Relaxed surfaces of In5O6Cl4H (Cmc21)

Miller indices refer to the conventional cell with roughly a = 3.5 Å, b = 77.4 Å, c = 4.1 Å. A slab's termination, or an adsorbate's site, needn't be the most stable one. Unless it was free, the lattice is the bulk crystal's, which may come from another functional.

A (010) slab (8 Cl, 2 H, 10 In and 12 O atoms), relaxed in r2SCAN+rVV10 with the first 22 atoms held:
32
Lattice="3.5015 0 0 0 4.1335 0 0 0 50.9109" pbc="T T F"
O 1.751 3.126 12.372
H 1.751 2.338 13.007
H 1.751 0.271 13.414
O 1.751 1.059 14.049
In 0 1.015 15.423
O 0 3.081 15.996
O 1.751 1.018 16.853
In 1.751 3.084 17.432
Cl 0 3.089 19.251
Cl 1.751 1.034 21.735
In 0 1.038 23.562
O 0 3.104 24.185
O 1.751 1.038 24.951
In 1.751 3.105 25.575
Cl 0 3.107 27.401
Cl 1.751 1.044 29.904
In 0 1.044 31.732
O 0 3.111 32.355
O 1.751 1.044 33.121
In 1.751 3.111 33.744
Cl 0 3.11 35.572
Cl 1.751 1.04 38.075
Cl 0 1.038 7.256
In 1.751 1.034 9.06
O 1.751 3.102 9.611
O 0 1.03 10.473
In 0 3.098 11.02
In 0 1.041 39.885
O 0 3.108 40.484
O 1.751 1.041 41.249
In 1.751 3.108 41.848
Cl 0 3.108 43.66

A (010) slab (16 Cl, 4 H, 20 In and 24 O atoms), relaxed in r2SCAN+rVV10 with the first 34 atoms held:
64
Lattice="3.5015 0 0 0 4.1335 0 0 0 89.9472" pbc="T T F"
In 1.751 1.017 25.309
O 1.751 3.085 25.889
O 0 1.014 26.745
In 0 3.082 27.319
O 1.751 3.126 28.692
H 1.751 2.338 29.327
H 1.751 0.271 29.735
O 1.751 1.059 30.37
In 0 1.015 31.744
O 0 3.081 32.317
O 1.751 1.018 33.173
In 1.751 3.084 33.753
Cl 0 3.089 35.572
Cl 1.751 1.034 38.056
In 0 1.038 39.883
O 0 3.104 40.506
O 1.751 1.038 41.271
In 1.751 3.105 41.895
Cl 0 3.107 43.722
Cl 1.751 1.044 46.225
In 0 1.044 48.053
O 0 3.111 48.676
O 1.751 1.044 49.441
In 1.751 3.111 50.065
Cl 0 3.11 51.893
Cl 1.751 1.04 54.395
In 0 1.038 56.222
O 0 3.105 56.846
O 1.751 1.038 57.611
In 1.751 3.104 58.234
Cl 0 3.101 60.062
Cl 1.751 1.022 62.546
In 0 1.017 64.364
O 0 3.085 64.944
Cl 0 1.053 7.413
In 1.751 1.052 9.225
O 1.751 3.119 9.827
O 0 1.052 10.588
In 0 3.119 11.189
Cl 1.751 3.117 12.999
Cl 0 1.041 15.469
In 1.751 1.037 17.279
O 1.751 3.104 17.879
O 0 1.037 18.641
In 0 3.104 19.242
Cl 1.751 3.1 21.051
Cl 0 1.023 23.512
O 1.751 1.014 65.775
In 1.751 3.082 66.339
O 0 3.119 67.691
H 0 2.357 68.331
H 0 0.289 68.738
O 0 1.053 69.376
In 1.751 1.02 70.726
O 1.751 3.085 71.274
O 0 1.024 72.133
In 0 3.09 72.686
Cl 1.751 3.097 74.486
Cl 0 1.044 76.952
In 1.751 1.047 78.762
O 1.751 3.113 79.364
O 0 1.047 80.124
In 0 3.114 80.726
Cl 1.751 3.115 82.538
